Relaxed surfaces of MgIn8 (Immm)

Miller indices refer to the conventional cell with roughly a = 3.2 Å, b = 9.8 Å, c = 13.9 Å. A slab's termination, or an adsorbate's site, needn't be the most stable one. Unless it was free, the lattice is the bulk crystal's, which may come from another functional.

A (011) slab (16 In and 2 Mg atoms), relaxed in r2SCAN+rVV10:
18
Lattice="3.3027 0 0 1.6514 8.4851 0 0 0 27.6647" pbc="T T F"
In 1.589 4.843 7.144
In 3.26 7.689 7.138
In 3.267 2.04 7.292
In 3.301 0.137 9.844
In 3.267 5.737 9.828
Mg 1.632 2.948 9.91
In 1.669 0.951 12.494
In 3.3 3.775 12.495
In 1.648 6.609 12.473
In 3.306 1.903 15.192
In 1.654 4.737 15.169
In 3.285 7.561 15.171
In 1.688 2.775 17.837
Mg 3.322 5.564 17.755
In 1.653 8.374 17.82
In 1.687 6.472 20.373
In 1.694 0.823 20.527
In 3.365 3.668 20.52

A (103) slab (32 In and 4 Mg atoms), relaxed in r2SCAN+rVV10:
36
Lattice="9.8254 0 0 -4.9481 8.4886 0 0 0 22.446" pbc="T T F"
In 1.594 4.73 7.144
In -1.72 4.718 7.222
In -0.065 7.598 7.222
In -0.027 1.924 7.34
In 3.291 1.904 7.306
In 4.89 4.686 7.306
In 3.202 7.543 7.34
In -3.372 7.583 7.336
Mg 6.562 1.875 7.46
In -0.084 5.694 9.836
In 3.222 0.065 9.942
In 1.632 2.903 9.915
In 3.191 5.617 9.915
In 6.444 5.672 9.942
In 9.74 0.049 10.012
In 6.475 0.055 9.989
Mg 4.847 2.86 9.956
In 8.091 2.867 9.989
In -1.746 6.649 12.434
In 1.55 1.026 12.504
In 4.803 1.081 12.531
In -0.097 3.831 12.457
Mg 3.147 3.837 12.49
In 6.362 3.794 12.531
In 1.519 6.643 12.457
In 4.772 6.633 12.504
In 8.078 1.004 12.61
Mg 1.432 4.823 14.986
In 3.104 2.011 15.14
In -1.805 4.774 15.106
In 4.703 4.794 15.14
In -3.408 7.603 15.11
In -0.156 7.644 15.106
In -0.112 1.979 15.224
In 3.111 7.588 15.224
In 6.4 1.968 15.302

A (130) slab (40 In and 5 Mg atoms), relaxed in r2SCAN+rVV10:
45
Lattice="9.8254 0 0 0.0477 9.8253 0 0 0 23.6466" pbc="T T F"
In 5.214 1.916 7.041
In 8.461 1.92 7.048
In 1.98 1.971 7.037
In 1.941 5.204 7.041
In 5.224 5.199 7.042
In 1.961 8.452 7.048
In 8.479 5.197 7.109
In 5.238 8.454 7.109
Mg 8.5 8.459 7.335
In 0.251 0.25 9.429
In 3.466 0.177 9.418
In 0.194 3.465 9.418
In 6.749 3.517 9.44
In 3.55 6.732 9.44
In 6.736 0.206 9.455
In 3.506 3.489 9.457
In 0.238 6.735 9.455
Mg 6.754 6.721 9.465
In 8.256 8.216 11.708
In 4.745 1.614 11.82
In 8.035 1.68 11.823
In 1.637 4.737 11.82
Mg 4.877 4.854 11.823
In 8.118 4.97 11.826
In 1.719 8.027 11.823
In 5.01 8.093 11.826
In 1.498 1.491 11.938
Mg 3.001 2.987 14.181
In 6.205 2.976 14.206
In 9.516 2.972 14.191
In 3.006 6.19 14.206
In 6.248 6.218 14.189
In 9.561 6.242 14.228
In 3.018 9.502 14.191
In 6.289 9.53 14.228
In 9.504 9.458 14.217
Mg 1.254 1.248 16.312
In 4.517 1.253 16.537
In 1.275 4.511 16.537
In 7.794 1.255 16.599
In 4.53 4.508 16.605
In 7.813 4.503 16.606
In 7.774 7.737 16.61
In 1.293 7.787 16.599
In 4.541 7.791 16.606

A (114) slab (40 In and 5 Mg atoms), relaxed in r2SCAN+rVV10:
45
Lattice="9.8254 0 0 -3.2121 9.8201 0 0 0 25.1777" pbc="T T F"
In 0.01 7.639 7.121
In 3.38 7.595 7.388
In 6.611 7.616 7.381
In 8.171 5.017 8.118
In 1.628 5.063 8.141
Mg 4.903 5.018 8.288
In 6.518 2.341 8.632
In -0.001 2.341 8.718
In 3.25 2.374 8.8
In 1.673 9.436 9.243
In -1.559 9.379 9.443
In 5.008 9.485 9.425
In -0.037 6.757 10.332
Mg 6.614 6.683 10.441
In 3.375 6.73 10.499
In 8.277 3.946 11.092
In 5.035 3.947 11.154
In 1.709 4.002 11.157
In 6.589 1.17 11.673
In 0.071 1.175 11.778
In 3.28 1.177 11.767
In 1.669 8.342 12.491
Mg -1.499 8.277 12.589
In 5.158 8.213 12.687
In 0.143 5.559 13.4
In 6.76 5.557 13.411
In 3.45 5.565 13.505
In 8.331 2.733 14.021
In 5.004 2.788 14.024
In 1.763 2.788 14.086
In 6.664 0.005 14.678
Mg 3.425 0.052 14.736
In -2.961 9.798 14.846
In -1.439 7.175 15.735
In 1.819 7.07 15.753
In 5.155 7.119 15.935
In 6.789 4.361 16.378
In 0.215 4.393 16.46
In 3.521 4.394 16.546
Mg 5.137 1.717 16.89
In 8.411 1.672 17.037
In 1.868 1.717 17.06
In 0.217 8.939 17.797
In 3.448 8.96 17.79
In 6.818 8.916 18.057

A (123) slab (40 In and 5 Mg atoms), relaxed in r2SCAN+rVV10:
45
Lattice="8.6443 0 0 4.3623 11.0064 0 0 0 26.9003" pbc="T T F"
In 7.745 6.763 7.651
In 10.707 7.459 8.108
In 6.348 4.018 8.286
In 5.138 8.066 8.482
In 5.2 1.076 8.924
Mg 9.373 4.582 9.054
In 3.804 5.222 9.393
In 8.26 1.709 9.588
In 8.418 9.146 9.602
In 2.699 2.341 10.057
In 11.499 9.76 10.139
In 7.096 6.145 10.715
In 5.956 10.415 10.74
Mg 10.193 6.815 11.189
In 5.956 3.113 11.373
In 4.564 7.551 11.628
In 9.118 3.85 11.993
In 4.952 0.099 12.076
In 3.564 4.592 12.499
In 8.045 0.779 12.666
In 8.05 8.248 12.89
In 2.555 1.574 13.17
Mg 11.168 8.91 13.45
In 6.774 5.24 13.73
In 5.641 9.573 14.01
In 9.929 6.035 14.234
In 5.765 2.222 14.401
In 4.377 6.716 14.824
In 8.855 2.964 14.907
In 9.127 10.269 15.272
In 3.374 3.702 15.527
Mg 7.78 -0.001 15.711
In 2.233 0.669 16.185
In 7.736 7.406 16.161
In 6.63 4.473 16.843
In 10.837 8.061 16.761
In 9.713 5.105 17.313
In 5.274 8.675 17.299
In 5.526 1.593 17.507
Mg 8.601 2.232 17.847
In 4.129 5.738 17.977
In 8.554 9.754 18.418
In 2.982 2.796 18.614
In 11.629 10.362 18.793
In 1.584 0.051 19.249

A (123) slab (64 In and 8 Mg atoms), relaxed in r2SCAN+rVV10:
72
Lattice="8.6443 0 0 4.3623 11.0064 0 0 0 33.9664" pbc="T T F"
In 7.694 6.41 7.566
In 6.326 3.681 8.207
In 10.668 7.068 8.227
In 5.089 7.688 8.598
In 5.141 0.767 8.753
Mg 9.36 4.259 9.105
In 8.298 8.923 9.422
In 3.788 4.828 9.5
In 8.157 1.4 9.57
In 2.627 1.961 10.071
In 11.367 9.472 10.195
In 7.084 5.883 10.635
In 5.809 10.13 10.75
In 5.856 2.912 11.265
Mg 10.145 6.575 11.26
In 4.53 7.3 11.774
In 9.128 10.999 11.896
In 9.052 3.617 12.063
In 3.467 4.385 12.631
In 7.843 0.683 12.703
In 7.895 8.184 12.686
In 2.372 1.428 13.292
Mg 10.994 8.864 13.44
In 6.621 5.175 13.608
In 5.453 9.578 14.023
In 5.471 2.243 14.319
In 9.776 5.985 14.298
In 4.236 6.69 14.937
In 8.551 2.962 15.065
In 8.674 10.362 15.061
In 3.078 3.745 15.726
Mg 7.384 0.105 15.798
In 7.378 7.458 15.817
In 1.857 0.851 16.459
In 10.552 8.241 16.584
In 6.193 4.514 16.756
In 5.03 8.983 17.21
In 9.314 5.256 17.383
In 5.003 1.639 17.508
In 3.845 6.039 18.149
Mg 8.12 2.385 18.169
In 8.145 9.752 18.24
In 2.548 3.135 18.905
In 11.316 10.535 18.902
In 6.986 6.807 19.029
In 1.389 0.248 19.647
In 10.091 7.512 19.669
In 5.77 3.919 19.943
In 4.601 8.322 20.359
Mg 8.872 4.633 20.526
In 4.488 1.063 20.674
In 7.661 1.807 21.263
In 3.328 5.313 21.28
In 7.755 9.112 21.336
In 10.814 9.88 21.904
In 2.094 2.498 22.07
In 6.692 6.196 22.192
Mg 9.722 6.922 22.706
In 5.366 10.585 22.702
In 5.413 3.367 23.216
In 4.138 7.614 23.331
In 8.5 4.025 23.771
In 4.233 0.53 23.896
In 7.347 1.091 24.397
In 2.924 4.574 24.545
In 7.435 8.669 24.466
Mg 10.506 9.238 24.862
In 1.719 1.723 25.213
In 6.133 5.809 25.369
In 9.199 6.429 25.74
In 4.897 9.816 25.76
In 3.528 7.086 26.4

A (112) slab (32 In and 4 Mg atoms), relaxed in r2SCAN+rVV10 with the first 12 atoms held:
36
Lattice="8.6443 0 0 3.7314 9.0893 0 0 0 24.8213" pbc="T T F"
In 0.672 1.622 10.964
Mg 10.537 4.623 10.985
In 11.758 7.625 11.005
In 3.74 2.109 11.935
In 4.945 5.132 11.947
In 6.219 8.162 11.94
In 6.842 2.626 12.881
In 8.116 5.656 12.874
In 9.321 8.679 12.887
In 1.303 3.163 13.816
Mg 11.168 6.164 13.837
In 8.658 0.077 13.857
In 6.576 2.685 7.412
In 7.886 5.658 7.365
In 9.078 8.716 7.365
In 8.455 0.096 8.168
In 10.957 6.153 8.223
Mg 9.633 3.152 8.297
In 2.885 0.63 8.876
In 4.12 3.63 8.973
In 5.449 6.652 8.956
In 6.103 1.114 10.174
In 7.372 4.154 10.201
In 8.595 7.19 10.164
In 3.226 0.584 14.647
In 5.689 6.634 14.62
In 4.466 3.598 14.657
In 8.941 7.158 15.849
In 6.445 1.069 15.945
In 7.612 4.136 15.866
Mg 3.428 7.635 16.525
In 2.103 4.634 16.599
In 0.874 1.603 16.654
In 6.484 8.102 17.409
In 3.983 2.072 17.457
In 5.174 5.13 17.456

A (114) slab (80 In and 10 Mg atoms), relaxed in r2SCAN+rVV10:
90
Lattice="9.8254 0 0 3.4013 19.6402 0 0 0 25.9979" pbc="T T F"
In 3.226 13.135 7.614
In 6.66 13.122 7.668
In 4.942 0.705 7.897
Mg 9.833 12.92 7.85
In 8.251 0.784 8.008
In 1.665 0.719 8.107
In 11.507 10.347 8.146
In 4.935 10.537 8.237
In 8.213 10.333 8.321
In 6.698 17.648 8.61
In 9.844 7.603 8.714
In 3.352 7.733 8.724
In 10.027 17.719 8.693
In 3.39 17.698 8.795
In 6.529 7.72 8.925
In 4.933 15.071 9.371
In 8.36 15.127 9.38
Mg 11.545 15.054 9.487
In 8.141 5.118 9.672
In 1.727 5.156 9.742
Mg 4.905 5.165 9.755
In 6.526 2.495 10.061
In 3.337 2.483 10.167
In 9.875 2.518 10.247
In 6.723 12.138 10.647
In 3.369 12.152 10.564
In 9.992 12.018 10.704
In 8.368 19.341 10.969
In 1.734 9.244 11.114
In 5.115 19.255 11.1
In 11.682 19.399 11.071
In 5.031 9.377 11.19
In 8.263 9.206 11.255
In 6.664 16.577 11.714
Mg 3.45 16.616 11.754
In 10.039 16.667 11.769
In 9.828 6.61 11.948
Mg 6.612 6.634 12.003
In 3.449 6.705 11.999
In 5.039 13.941 12.484
In 11.606 14.04 12.481
In 8.384 13.931 12.559
In 4.991 3.901 12.674
In 8.221 3.855 12.662
In 1.774 3.868 12.753
In 6.6 1.211 13.245
In 3.384 1.179 13.324
In 9.979 1.224 13.336
In 3.391 10.788 13.439
In 9.995 10.68 13.517
In 6.736 10.779 13.514
In 8.326 18.014 13.999
Mg 5.164 18.086 13.995
In 11.773 18.109 14.05
In 1.737 8.053 14.228
Mg 8.326 8.104 14.244
In 5.111 8.142 14.284
In 3.513 15.513 14.743
In 6.744 15.343 14.808
In 9.919 5.321 14.927
In 6.661 5.465 14.898
In 10.042 15.475 14.884
In 3.407 5.378 15.029
In 11.609 12.701 15.294
In 5.053 12.582 15.351
In 8.407 12.568 15.434
In 5.037 2.596 15.831
In 8.325 2.561 15.751
In 1.848 2.584 15.937
Mg 6.871 19.554 16.243
In 3.634 19.601 16.326
In 10.049 19.563 16.256
Mg 10.056 9.666 16.511
In 3.415 9.592 16.618
In 6.843 9.648 16.627
In 5.247 17 17.073
In 8.385 7.021 17.203
In 1.748 7 17.305
In 8.424 16.986 17.274
In 11.757 17.116 17.284
In 5.077 7.071 17.388
In 3.562 14.386 17.677
In 6.841 14.183 17.761
In 6.71 4.361 17.891
In 10.094 14.373 17.852
In 9.949 4.295 17.99
In 3.432 4.374 18.101
Mg 11.768 11.8 18.148
In 5.116 11.597 18.329
In 8.549 11.584 18.384

A (021) slab (40 In and 5 Mg atoms), relaxed in r2SCAN+rVV10 with the first 27 atoms held:
45
Lattice="3.3027 0 0 0 29.4008 0 0 0 29.7221" pbc="T T F"
In 0 1.086 11.78
In 0 10.897 11.786
In 0 20.656 11.785
In 1.651 27.744 12.526
In 1.651 8.207 12.58
Mg 1.651 17.976 12.553
In 0 5.465 13.326
In 0 15.296 13.321
In 0 25.055 13.321
In 1.651 2.731 14.093
In 1.651 12.491 14.093
In 1.651 22.322 14.088
In 0 19.579 14.834
In 0 0.042 14.888
Mg 0 9.811 14.861
In 1.651 7.131 15.629
In 1.651 16.89 15.629
In 1.651 26.7 15.634
In 0 4.325 16.401
In 0 14.156 16.396
In 0 23.967 16.401
In 1.651 11.414 17.142
Mg 1.651 1.645 17.169
In 1.651 21.278 17.196
In 0 8.724 17.936
In 0 18.535 17.942
In 0 28.366 17.937
In 0 27.076 7.346
In 1.651 24.415 8.122
In 0 21.7 8.669
In 1.651 18.995 9.426
In 1.651 28.758 9.574
In 0 16.351 10.33
Mg 0 26.041 10.39
In 1.651 13.614 11.016
In 1.651 23.361 11.057
In 1.651 6.007 18.706
In 1.651 25.661 18.665
Mg 0 22.981 19.332
In 0 3.27 19.392
In 1.651 20.264 20.148
In 1.651 0.626 20.296
In 0 27.322 21.053
In 1.651 24.607 21.6
In 0 21.946 22.376

A (105) slab (48 In and 6 Mg atoms), relaxed in r2SCAN+rVV10:
54
Lattice="9.79 0 0 -4.895 10.7801 0 0 0 26.3902" pbc="T T F"
In -1.577 7.764 7.425
In 1.577 7.764 7.425
In 4.895 7.869 7.358
In 3.247 5.098 7.905
In 6.543 5.098 7.905
Mg 0 5.08 8.232
In 4.895 2.347 8.55
In 1.659 2.393 8.765
In 8.131 2.393 8.765
In -1.596 10.364 9.149
In 1.596 10.364 9.149
In 4.895 10.463 9.107
In -3.246 7.611 10.131
In 3.246 7.611 10.131
Mg 0 7.627 10.183
In 4.895 4.83 10.69
In -1.656 4.906 10.893
In 1.656 4.906 10.893
In 3.315 2.05 11.533
In 6.475 2.05 11.533
In 0 2.107 11.632
In -3.244 10.192 11.997
In 3.244 10.192 11.997
Mg 0 10.196 12.075
In 4.895 7.351 12.791
In -1.581 7.498 12.851
In 1.581 7.498 12.851
In 3.314 4.489 13.539
In 6.476 4.489 13.539
In 0 4.636 13.6
Mg 4.895 1.791 14.315
In 1.651 1.795 14.393
In 8.139 1.795 14.393
In 4.895 9.88 14.758
In -1.58 9.937 14.858
In 1.58 9.937 14.858
In 3.239 7.081 15.497
In 6.551 7.081 15.497
In 0 7.157 15.701
Mg 4.895 4.36 16.207
In -1.649 4.376 16.259
In 1.649 4.376 16.259
In 3.299 1.623 17.241
In 6.491 1.623 17.241
In 0 1.524 17.283
In -3.236 9.593 17.625
In 3.236 9.593 17.625
In 0 9.64 17.84
Mg 4.895 6.907 18.158
In -1.648 6.889 18.486
In 1.648 6.889 18.486
In 0 4.118 19.032
In 3.318 4.223 18.965
In 6.472 4.223 18.965

A (012) slab (32 In and 4 Mg atoms), relaxed in r2SCAN+rVV10 with the first 18 atoms held:
36
Lattice="3.3027 0 0 0 23.9899 0 0 0 28.4009" pbc="T T F"
In 1.651 21.337 11.842
In 1.651 5.377 11.867
In 1.651 13.346 11.853
In 0 0.002 12.746
Mg 0 8.009 12.786
In 0 16.016 12.827
In 1.651 2.673 13.72
In 1.651 10.641 13.706
In 1.651 18.671 13.73
In 0 5.347 14.671
In 0 13.377 14.695
In 0 21.346 14.681
In 1.651 8.002 15.574
Mg 1.651 16.009 15.615
In 1.651 0.026 15.655
In 0 10.672 16.548
In 0 18.641 16.534
In 0 2.681 16.558
In 0 23.909 7.373
In 1.651 2.633 8.08
In 0 5.309 8.987
In 0 21.285 9.074
In 1.651 7.963 10.026
Mg 1.651 23.987 10.097
In 0 2.637 10.909
In 0 10.684 10.874
In 0 18.569 10.866
In 1.651 5.45 17.535
In 1.651 13.334 17.527
In 1.651 21.382 17.492
Mg 0 0.032 18.304
In 0 16.055 18.374
In 1.651 2.733 19.326
In 1.651 18.71 19.414
In 0 21.385 20.321
In 1.651 0.109 21.028

A (031) slab (32 In and 4 Mg atoms), relaxed in r2SCAN+rVV10 with the first 18 atoms held:
36
Lattice="3.3027 0 0 1.6514 21.3607 0 0 0 30.2189" pbc="T T F"
In 3.303 20.958 12.439
In 3.303 6.763 12.465
In 1.651 13.83 12.468
In 1.651 4.129 13.523
Mg 3.303 11.249 13.521
In 1.651 18.37 13.519
In 3.303 1.541 14.604
In 1.651 8.668 14.574
In 3.303 15.735 14.577
In 3.303 5.962 15.644
In 1.651 13.089 15.615
In 3.303 20.255 15.642
Mg 1.651 3.381 16.698
In 3.303 10.502 16.696
In 1.651 17.621 16.699
In 3.303 0.8 17.751
In 1.651 7.867 17.754
In 3.303 15.033 17.78
In 1.651 19.746 7.37
In 3.303 17.169 8.417
In 1.651 14.529 9.251
In 1.651 0.284 9.406
In 3.303 11.934 10.3
Mg 1.651 19.027 10.5
In 3.303 2.292 11.351
In 3.303 16.433 11.449
In 1.651 9.406 11.486
In 3.303 5.224 18.733
In 3.303 19.558 18.77
In 1.651 12.338 18.868
Mg 1.651 16.964 19.719
In 1.651 2.696 19.919
In 3.303 14.347 20.813
In 3.303 0.102 20.968
In 3.303 18.822 21.802
In 1.651 16.245 22.849

A (013) slab (24 In and 3 Mg atoms), relaxed in r2SCAN+rVV10 with the first 9 atoms held:
27
Lattice="3.3027 0 0 1.6514 16.2384 0 0 0 28.1851" pbc="T T F"
In 1.651 3.485 12.729
In 3.303 8.866 12.7
In 1.651 14.277 12.658
In 1.651 0.499 14.082
Mg 3.303 5.916 14.093
In 1.651 11.334 14.103
In 3.303 2.967 15.485
In 1.651 8.348 15.457
In 3.303 13.794 15.527
In 1.65 15.038 7.34
In 1.651 1.348 8.505
In 1.648 12.196 8.612
In 1.65 9.217 9.819
In 3.303 3.845 9.869
Mg 3.301 14.653 10.047
In 1.648 6.381 11.245
In 3.303 0.907 11.294
In 3.3 11.724 11.348
In 3.305 0.108 16.837
In 1.655 5.452 16.941
In 3.303 10.925 16.891
Mg 1.653 13.418 18.138
In 3.302 7.987 18.316
In 1.653 2.616 18.366
In 3.306 15.875 19.573
In 1.652 10.484 19.68
In 3.304 13.033 20.845
